Relaxed crystal structures

Ho3Cu6Sn5 (Immm), relaxed in r2SCAN:
{"group": "Immm", "cell": {"a": 4.256, "b": 9.874, "c": 12.68}, "sites": [["Ho", "2a", 0, 0, 0], ["Ho", "4i", 0, 0, 0.3123], ["Cu", "4h", 0, 0.192, 0.5], ["Cu", "8l", 0, 0.2875, 0.1272], ["Sn", "2d", 0.5, 0, 0.5], ["Sn", "8l", 0, 0.3527, 0.3363]]}

La4Bi3Te (I4/mmm), relaxed in r2SCAN:
{"group": "I4/mmm", "cell": {"a": 6.62, "c": 13.233}, "sites": [["La", "4c", 0, 0.5, 0], ["La", "4e", 0, 0, 0.2484], ["Bi", "2a", 0, 0, 0], ["Bi", "4d", 0, 0.5, 0.25], ["Te", "2b", 0, 0, 0.5]]}

LaBi (Fm-3m), no spin, relaxed in r2SCAN:
{"group": "Fm-3m", "cell": {"a": 6.662}, "sites": [["La", "4a", 0, 0, 0], ["Bi", "4b", 0.5, 0.5, 0.5]]}

La3Bi2Te (C2/m), relaxed in r2SCAN:
{"group": "C2/m", "cell": {"a": 8.095, "b": 14.032, "c": 8.084, "beta": 109.54}, "sites": [["Te", "4g", 0, 0.1665, 0], ["Bi", "2b", 0, 0.5, 0], ["Bi", "2c", 0, 0, 0.5], ["Bi", "4h", 0, 0.6672, 0.5], ["La", "4i", 0.2526, 0, 0.2523], ["La", "8j", 0.2499, 0.3342, 0.2525]]}
